Relaxed point defects in LiAl7Se2As6 (Pmc21)

Each is one defect in a periodic cell, named by the atoms that it adds and removes. Nearby atoms may have rearranged, and its site needn't be the most stable one. Unless it was free, the lattice is the bulk crystal's, which may come from another functional.

Ge in place of one As atom (Al56As47GeLi8Se16, charge +1), relaxed in r2SCAN+rVV10:
128
Lattice="-7.954 0 6.5698 7.954 0 6.5698 0 27.9007 0" pbc="T T T"
Li -0.002 26.679 0.003
Ge -0.035 5.524 2.203
Se 1.374 3.115 2.289
As -1.829 9.187 2.331
As 2.099 9.329 2.317
As 0.05 12.788 2.326
As -1.965 16.259 2.326
As 2.011 16.264 2.328
As 0.005 19.732 2.328
As -1.987 23.222 2.33
As 1.985 23.204 2.328
Se -2.252 2.308 2.398
Se 0.005 26.666 2.539
Li 3.796 1.195 3.207
Al -2.065 4.548 3.195
Al 0.222 8.087 3.213
Al -1.894 11.573 3.153
Al 2.036 11.649 3.163
Al 0.023 15.107 3.157
Al -1.981 18.57 3.157
Al 1.995 18.574 3.157
Al -0.004 22.037 3.159
Li -0.177 1.207 3.273
Al 1.975 25.444 3.287
Al -1.995 25.469 3.281
Al 2.191 5.09 3.385
As -5.93 4.763 5.494
As -1.994 4.659 5.65
As 5.953 4.658 5.606
As 0.062 8.146 5.638
As -3.917 8.181 5.615
As 4.041 8.173 5.611
As -5.935 11.627 5.612
As -1.948 11.631 5.603
As 2.018 11.622 5.616
As 6.002 11.628 5.623
As -3.96 15.087 5.612
As 0.017 15.094 5.612
As 3.99 15.085 5.615
As -5.96 18.558 5.613
As -1.986 18.556 5.613
As 1.993 18.56 5.614
As 5.968 18.555 5.612
As -3.977 22.027 5.618
As -0.007 22.025 5.619
As 3.977 22.027 5.618
Se 3.885 1.256 5.742
Se -5.984 25.453 5.663
Se -2.002 25.475 5.671
Se 1.975 25.458 5.675
Se 5.953 25.474 5.675
Se -0.081 1.266 5.807
As 2.021 4.722 5.752
Se -4.121 1.289 5.995
Al -3.963 5.883 6.411
Al -5.914 9.329 6.427
Al -1.933 9.345 6.43
Al 2.057 9.329 6.449
Al 6.033 9.325 6.44
Al -3.946 12.79 6.436
Al 0.034 12.799 6.442
Al 4.008 12.787 6.443
Al -5.95 16.257 6.439
Al -1.975 16.255 6.44
Al 2.004 16.258 6.441
Al 5.977 16.254 6.439
Al -3.972 19.72 6.441
Al 0.001 19.718 6.441
Al 3.982 19.72 6.441
Al -5.971 23.188 6.429
Al -1.992 23.204 6.431
Al 1.984 23.19 6.431
Al 5.962 23.202 6.431
Al -6.099 2.589 6.494
Al -0.02 5.858 6.474
Al 4.046 5.894 6.486
Al -2.055 2.431 6.617
Al 1.926 2.4 6.561
Al 5.861 2.412 6.576
Li -4.011 26.659 6.576
Li -0.01 26.691 6.564
Li 3.955 26.697 6.562
Se 1.872 2.421 8.943
As -0.005 5.872 8.912
As 4.019 5.866 8.916
As -3.844 5.982 8.87
As 2.081 9.324 8.899
As -1.862 9.39 8.881
As 4.054 12.743 8.9
As -3.926 12.793 8.896
As 0.064 12.819 8.899
As -1.967 16.265 8.898
As 2.032 16.255 8.899
As -3.971 19.735 8.898
As 0.011 19.724 8.899
As 3.99 19.739 8.898
As -1.991 23.217 8.9
As 1.983 23.2 8.897
Se -2.117 2.423 9.002
Se -4.001 26.64 9.106
Se -0.009 26.647 9.102
Se 3.958 26.642 9.106
Al 2.004 4.7 9.622
Al -1.967 4.681 9.734
Al 0.082 8.183 9.718
Al 4.059 8.16 9.738
Al -3.828 8.263 9.727
Al 2.039 11.637 9.725
Al -1.919 11.678 9.734
Al -3.955 15.108 9.726
Al 0.033 15.125 9.725
Al 4.021 15.077 9.726
Al -1.982 18.573 9.725
Al 2.009 18.57 9.726
Al -3.976 22.04 9.728
Al -0.004 22.032 9.728
Al 3.98 22.044 9.728
Al 1.975 25.443 9.844
Li -0.104 1.164 9.882
Al -1.994 25.463 9.857
Li 3.761 1.104 9.992
As 0.051 8.172 12.168
As 0.016 15.095 12.182
As -0.007 22.024 12.188
Se -0.063 1.27 12.438
Al 0.017 5.848 12.895
Al 0.035 12.798 13.009
Al 0.001 19.716 13.01

Ge in place of one As atom (Al112As95GeLi16Se32, charge -1), relaxed in r2SCAN+rVV10:
256
Lattice="-7.954 0 13.1396 7.954 0 13.1396 0 27.9007 0" pbc="T T T"
As 0.001 5.875 2.329
As 0.005 12.808 2.305
As 0.002 19.74 2.331
Se 0 26.642 2.524
Al 0.016 8.186 3.164
Al 0.001 15.096 3.165
Al 0 22.041 3.157
Li 0 1.194 3.268
As -1.992 4.672 5.611
As 1.989 4.679 5.612
As 0.007 8.137 5.617
As -1.995 11.638 5.617
Ge 1.985 11.619 5.611
As -0.017 15.099 5.619
As -1.994 18.571 5.614
As 1.989 18.555 5.617
As 0.001 22.028 5.618
Se -1.988 25.463 5.665
Se 1.989 25.463 5.665
Se 0 1.25 5.809
Al -0.006 5.85 6.438
Al -1.971 9.329 6.426
Al 1.989 9.357 6.435
Al 0.036 12.769 6.433
Al 1.989 16.235 6.431
Al -1.988 16.261 6.437
Al 0.002 19.718 6.441
Al -1.988 23.201 6.431
Al 1.989 23.201 6.431
Al -1.991 2.43 6.558
Al 1.989 2.436 6.557
Li 0.001 26.708 6.554
Se -1.99 2.432 8.949
Se 1.989 2.432 8.948
As -3.976 5.872 8.896
As -0.002 5.868 8.901
As 3.979 5.868 8.902
As -1.983 9.342 8.89
As 1.989 9.326 8.909
As -3.978 12.806 8.894
As -0.012 12.815 8.905
As 3.989 12.815 8.904
As -1.987 16.278 8.897
As 1.989 16.27 8.896
As -3.977 19.743 8.901
As 0.001 19.74 8.899
As 3.976 19.74 8.9
As -1.988 23.215 8.9
As 1.989 23.215 8.899
Se -3.976 26.643 9.095
Se 0 26.643 9.096
Se 3.977 26.642 9.095
Al -1.988 4.699 9.714
Al 1.989 4.699 9.712
Al -3.97 8.184 9.716
Al 0.004 8.18 9.73
Al 3.974 8.18 9.729
Al -1.985 11.648 9.726
Al 1.989 11.646 9.704
Al -3.975 15.109 9.72
Al -0.001 15.105 9.731
Al 3.979 15.105 9.731
Al -1.988 18.574 9.728
Al 1.989 18.567 9.726
Al -3.977 22.043 9.728
Al 0.001 22.041 9.727
Al 3.977 22.041 9.727
Li -3.979 1.193 9.838
Li 0 1.193 9.839
Li 3.978 1.193 9.839
Al -1.988 25.463 9.845
Al 1.989 25.463 9.845
As -5.965 4.685 12.181
As -1.987 4.683 12.182
As 1.989 4.687 12.182
As 5.965 4.683 12.183
As -3.972 8.157 12.172
As -0.001 8.159 12.189
As 3.98 8.159 12.188
As -5.966 11.626 12.181
As -1.986 11.62 12.181
As 1.989 11.626 12.172
As 5.964 11.621 12.18
As -3.976 15.096 12.174
As -0.001 15.094 12.189
As 3.978 15.094 12.189
As -5.965 18.557 12.184
As -1.99 18.559 12.186
As 1.989 18.558 12.185
As 5.967 18.559 12.186
As -3.977 22.027 12.189
As 0 22.028 12.188
As 3.978 22.028 12.188
Se -5.965 25.463 12.236
Se -1.988 25.463 12.235
Se 1.989 25.464 12.235
Se 5.966 25.463 12.236
Se -3.978 1.255 12.379
Se 0.001 1.256 12.381
Se 3.977 1.256 12.38
Al -3.976 5.859 13.009
Al -0.001 5.859 13.013
Al 3.978 5.859 13.012
Al -5.965 9.314 13.002
Al -1.99 9.321 13.019
Al 1.989 9.326 13.011
Al 5.968 9.322 13.019
Al -3.971 12.788 13.005
Al 0.003 12.783 13.01
Al 3.975 12.782 13.01
Al -5.965 16.247 13.015
Al 1.989 16.25 13.016
Al -1.99 16.25 13.015
Al 5.968 16.25 13.015
Al -3.978 19.718 13.013
Al 0 19.719 13.01
Al 3.977 19.719 13.01
Al -5.965 23.201 13.002
Al -1.989 23.201 13.001
Al 1.989 23.201 13
Al 5.966 23.201 13.001
Al -5.965 2.439 13.128
Al -1.989 2.438 13.128
Al 1.988 2.441 13.128
Al 5.967 2.438 13.128
Li -3.977 26.711 13.123
Li 0 26.711 13.122
Li 3.977 26.711 13.123
As -5.965 9.344 15.442
As -3.982 12.807 15.445
Se -5.965 2.436 15.517
Se -1.988 2.435 15.517
Se 1.989 2.437 15.518
Se 5.965 2.435 15.517
As -3.977 5.875 15.468
As -0.001 5.872 15.473
As 3.978 5.872 15.472
As -1.996 9.343 15.474
As 1.989 9.34 15.47
As 5.974 9.343 15.474
As -0.003 12.805 15.467
As 3.981 12.805 15.467
As -5.965 16.269 15.471
As -1.992 16.275 15.47
As 1.989 16.275 15.471
As 5.97 16.275 15.47
As -3.978 19.74 15.47
As 0.001 19.741 15.467
As 3.977 19.741 15.467
As -5.965 23.215 15.47
As -1.988 23.215 15.469
As 1.989 23.216 15.468
As 5.966 23.215 15.469
Se -3.977 26.643 15.665
Se 0 26.643 15.664
Se 3.978 26.643 15.665
Al -5.965 4.702 16.284
Al -1.991 4.7 16.284
Al 1.989 4.702 16.285
Al 5.969 4.7 16.284
Al -3.992 8.186 16.303
Al -0.005 8.184 16.296
Al 3.983 8.184 16.296
Al -5.966 11.645 16.336
Al 1.989 11.649 16.294
Al -2.002 11.655 16.303
Al 5.98 11.655 16.303
Al -3.977 15.095 16.304
Al -0.002 15.107 16.296
Al 3.98 15.108 16.295
Al -5.965 18.568 16.3
Al -1.987 18.574 16.298
Al 1.989 18.576 16.298
Al 5.965 18.574 16.298
Al -3.977 22.041 16.297
Al 0.001 22.042 16.296
Al 3.977 22.042 16.296
Li -3.977 1.194 16.408
Li 0 1.193 16.407
Li 3.977 1.194 16.407
Al -5.965 25.464 16.414
Al -1.989 25.464 16.414
Al 1.989 25.465 16.413
Al 5.966 25.464 16.414
As 1.988 11.628 18.749
As -1.985 4.672 18.751
As 1.989 4.683 18.752
As -3.983 8.139 18.757
As -0.004 8.161 18.752
As 3.982 8.161 18.753
As -1.984 11.638 18.756
As -3.96 15.098 18.758
As 0.001 15.094 18.752
As 3.977 15.094 18.752
As -1.982 18.57 18.754
As 1.989 18.563 18.754
As -3.977 22.029 18.757
As 0.003 22.033 18.757
As 3.975 22.033 18.757
Se -1.989 25.464 18.804
Se 1.989 25.469 18.804
Se -3.977 1.25 18.949
Se 0.003 1.249 18.949
Se 3.975 1.248 18.949
Al -3.97 5.851 19.578
Al -0.002 5.858 19.575
Al 3.98 5.858 19.575
Al -2.005 9.33 19.566
Al 1.989 9.323 19.574
Al -4.017 12.767 19.571
Al -0.001 12.78 19.574
Al 3.978 12.78 19.575
Al -1.99 16.26 19.576
Al 1.989 16.251 19.576
Al -3.978 19.718 19.58
Al 0.003 19.726 19.582
Al 3.975 19.726 19.582
Al -1.989 23.201 19.57
Al 1.989 23.208 19.571
Al -1.986 2.43 19.697
Al 1.989 2.436 19.696
Li -3.977 26.708 19.693
Li -0.001 26.708 19.694
Li 3.978 26.708 19.694
As -0.001 5.872 22.036
As -1.993 9.342 22.029
As 1.989 9.34 22.032
As 0.002 12.806 22.033
As -1.989 16.277 22.036
As 1.989 16.276 22.033
As 0.001 19.743 22.041
As -1.989 23.215 22.039
As 1.989 23.217 22.04
Se -1.986 2.432 22.088
Se 1.989 2.438 22.087
Se 0 26.643 22.236
Al -1.988 4.698 22.854
Al 1.988 4.704 22.852
Al -0.006 8.183 22.856
Al -1.992 11.648 22.865
Al 1.989 11.647 22.867
Al -0.001 15.11 22.858
Al -1.988 18.574 22.868
Al 1.989 18.574 22.867
Al 0.001 22.043 22.868
Li 0.002 1.194 22.978
Al -1.989 25.463 22.985
Al 1.989 25.465 22.986
As -0.005 8.157 25.312
As 0 15.096 25.313
As 0.001 22.027 25.328
Se 0.001 1.255 25.519
Al 0 5.859 26.15
Al -0.006 12.789 26.145
Al 0.002 19.718 26.153
Li 0 26.71 26.263

Ge in place of one As atom (Al112As95GeLi16Se32, atomic moments summing to 0.5 μB), relaxed in r2SCAN+rVV10:
256
Lattice="-7.954 0 13.1396 7.954 0 13.1396 0 27.9007 0" pbc="T T T"
As -0.004 5.883 2.338
As -0.02 12.816 2.292
As 0.001 19.741 2.326
Se -0.001 26.64 2.522
Al -0.003 15.107 3.144
Al -0.001 8.195 3.164
Al 0 22.045 3.154
Li -0.002 1.189 3.266
As -1.996 4.683 5.614
As 1.982 4.69 5.617
As -0.004 8.165 5.622
As -2.041 11.614 5.602
Ge 1.999 11.639 5.583
As 0.007 15.057 5.603
As -1.983 18.548 5.609
As 1.989 18.541 5.61
As 0.001 22.022 5.615
Se -1.988 25.461 5.664
Se 1.987 25.461 5.665
Se -0.002 1.26 5.808
Al -0.009 5.855 6.449
Al -2.008 9.314 6.436
Al -0.042 12.723 6.434
Al -1.984 16.236 6.432
Al 1.994 16.226 6.435
Al 0.004 19.715 6.439
Al -1.987 23.2 6.429
Al 1.988 23.199 6.429
Al 1.968 9.337 6.506
Al -1.992 2.433 6.561
Al 1.986 2.437 6.562
Li -0.001 26.71 6.55
As -3.982 5.87 8.905
As -0.007 5.873 8.908
As 3.973 5.872 8.908
As -1.995 9.335 8.894
As 1.982 9.323 8.944
As -3.976 12.803 8.897
As -0.007 12.799 8.896
As 3.983 12.803 8.899
As -1.987 16.271 8.889
As 1.992 16.267 8.894
As -3.977 19.74 8.897
As 0.001 19.74 8.897
As 3.977 19.739 8.896
As -1.988 23.215 8.897
As 1.988 23.215 8.896
Se -1.992 2.432 8.952
Se 1.986 2.435 8.952
Se -3.977 26.639 9.091
Se -0.001 26.64 9.092
Se 3.976 26.639 9.091
Al -1.995 4.693 9.718
Al 1.983 4.697 9.719
Al -3.985 8.178 9.725
Al -0.016 8.175 9.747
Al 3.982 8.175 9.743
Al -1.987 11.638 9.728
Al 1.99 11.648 9.73
Al -3.978 15.112 9.715
Al 0.001 15.107 9.719
Al 3.981 15.106 9.723
Al -1.987 18.576 9.723
Al 1.989 18.573 9.723
Al -3.976 22.045 9.726
Al 0 22.045 9.726
Al 3.976 22.044 9.725
Li -3.98 1.186 9.839
Li -0.002 1.187 9.838
Li 3.974 1.187 9.837
Al -1.989 25.464 9.844
Al 1.987 25.464 9.844
As -5.969 4.685 12.185
As -1.995 4.685 12.186
As 1.984 4.684 12.186
As 5.963 4.685 12.185
As -3.986 8.16 12.183
As -0.013 8.155 12.2
As 3.979 8.156 12.196
As -5.968 11.632 12.176
As -1.989 11.62 12.181
As 1.986 11.628 12.189
As 5.962 11.62 12.18
As -3.977 15.099 12.167
As 0 15.092 12.176
As 3.977 15.094 12.18
As -5.965 18.558 12.182
As -1.989 18.558 12.18
As 1.989 18.558 12.18
As 5.965 18.558 12.181
As -3.977 22.028 12.186
As 0 22.027 12.186
As 3.976 22.028 12.186
Se -5.966 25.463 12.234
Se -1.99 25.464 12.234
Se 1.988 25.464 12.234
Se 5.964 25.464 12.234
Se -3.98 1.259 12.38
Se -0.004 1.258 12.38
Se 3.974 1.259 12.379
Al -3.983 5.858 13.016
Al -0.005 5.851 13.019
Al 3.974 5.852 13.016
Al -5.972 9.329 13.013
Al -2 9.321 13.021
Al 1.984 9.321 13.01
Al 5.966 9.321 13.018
Al -3.973 12.796 12.993
Al -0.004 12.789 13.009
Al 3.978 12.789 13.007
Al -5.966 16.252 13.006
Al -1.989 16.252 13.006
Al 1.988 16.253 13.008
Al 5.967 16.253 13.008
Al -3.977 19.722 13.009
Al 0 19.721 13.007
Al 3.977 19.722 13.008
Al -5.966 23.202 12.998
Al -1.989 23.202 12.998
Al 1.988 23.203 12.998
Al 5.965 23.202 12.998
Al -5.969 2.436 13.131
Al -1.992 2.436 13.132
Al 1.985 2.434 13.131
Al 5.963 2.435 13.131
Li -3.978 26.71 13.121
Li -0.001 26.709 13.121
Li 3.976 26.71 13.121
As -3.967 12.816 15.434
Se -5.968 2.44 15.522
Se -1.993 2.441 15.523
Se 1.985 2.433 15.521
Se 5.965 2.439 15.521
As -3.984 5.885 15.479
As -0.002 5.872 15.477
As 3.972 5.872 15.475
As -1.992 9.344 15.475
As 1.983 9.342 15.466
As 5.957 9.341 15.472
As -5.973 9.359 15.47
As -0.002 12.804 15.464
As 3.971 12.803 15.462
As -5.964 16.272 15.464
As -1.983 16.278 15.462
As 1.987 16.272 15.465
As 5.962 16.278 15.465
As -3.976 19.741 15.466
As 0.001 19.743 15.465
As 3.975 19.743 15.466
As -5.966 23.215 15.466
As -1.989 23.215 15.465
As 1.988 23.216 15.466
As 5.965 23.215 15.466
Se -3.978 26.64 15.662
Se -0.001 26.64 15.662
Se 3.977 26.64 15.662
Al -5.971 4.702 16.287
Al -1.994 4.703 16.286
Al 1.985 4.694 16.287
Al 5.962 4.701 16.286
Al -3.99 8.198 16.302
Al -0.004 8.179 16.295
Al 3.969 8.178 16.296
Al 1.984 11.645 16.294
Al 5.964 11.649 16.288
Al -5.972 11.7 16.285
Al -1.995 11.652 16.293
Al -3.971 15.108 16.285
Al -0.001 15.107 16.292
Al 3.976 15.107 16.289
Al -5.965 18.575 16.292
Al -1.987 18.579 16.292
Al 1.988 18.576 16.292
Al 5.965 18.58 16.291
Al -3.978 22.045 16.294
Al 0 22.046 16.294
Al 3.977 22.046 16.295
Li -3.98 1.189 16.406
Li -0.005 1.189 16.406
Li 3.976 1.189 16.406
Al -5.966 25.464 16.414
Al -1.99 25.464 16.414
Al 1.988 25.465 16.414
Al 5.965 25.464 16.414
As -1.943 11.621 18.745
As 1.988 11.62 18.748
As -3.971 15.066 18.743
As 0.006 15.091 18.748
As 3.975 15.088 18.745
As -1.988 18.555 18.749
As 1.989 18.562 18.748
As -1.995 4.692 18.754
As 1.983 4.678 18.753
As 3.96 8.149 18.753
As -3.994 8.178 18.76
As -0.005 8.151 18.751
As -3.979 22.021 18.755
As -0.001 22.027 18.754
As 3.979 22.023 18.755
Se -1.99 25.461 18.804
Se 1.987 25.461 18.805
Se -3.982 1.258 18.947
Se -0.008 1.261 18.947
Se 3.974 1.257 18.948
Al -3.986 5.864 19.588
Al -0.002 5.853 19.583
Al 3.968 5.85 19.584
Al -1.988 9.323 19.577
Al 1.978 9.32 19.58
Al -3.944 12.737 19.576
Al 0.018 12.787 19.579
Al 3.956 12.787 19.581
Al -1.988 16.245 19.57
Al 1.991 16.259 19.573
Al -3.978 19.713 19.578
Al 0 19.722 19.58
Al 3.98 19.716 19.579
Al -1.991 23.199 19.569
Al 1.989 23.199 19.569
Al -1.996 2.438 19.701
Al 1.985 2.432 19.701
Li -3.979 26.709 19.69
Li -0.002 26.711 19.689
Li 3.977 26.708 19.69
As -0.003 5.871 22.044
As -1.994 9.34 22.034
As 1.982 9.34 22.036
As -0.004 12.805 22.034
As -1.989 16.273 22.027
As 1.988 16.275 22.027
As 0.001 19.741 22.037
As -1.99 23.214 22.036
As 1.989 23.214 22.036
Se -1.991 2.434 22.091
Se 1.985 2.432 22.092
Se -0.001 26.639 22.231
Al -1.99 4.696 22.857
Al 1.984 4.693 22.857
Al -0.007 8.179 22.863
Al -1.993 11.643 22.867
Al 1.985 11.645 22.861
Al -0.001 15.112 22.854
Al -1.988 18.575 22.863
Al 1.989 18.576 22.864
Al -0.001 22.045 22.865
Li -0.003 1.186 22.978
Al -1.99 25.464 22.984
Al 1.988 25.464 22.984
As -0.002 8.159 25.322
As 0 15.099 25.307
As -0.001 22.027 25.326
Se -0.003 1.258 25.519
Al -0.009 12.796 26.13
Al 0 19.721 26.148
Al -0.003 5.858 26.155
Li -0.001 26.709 26.26
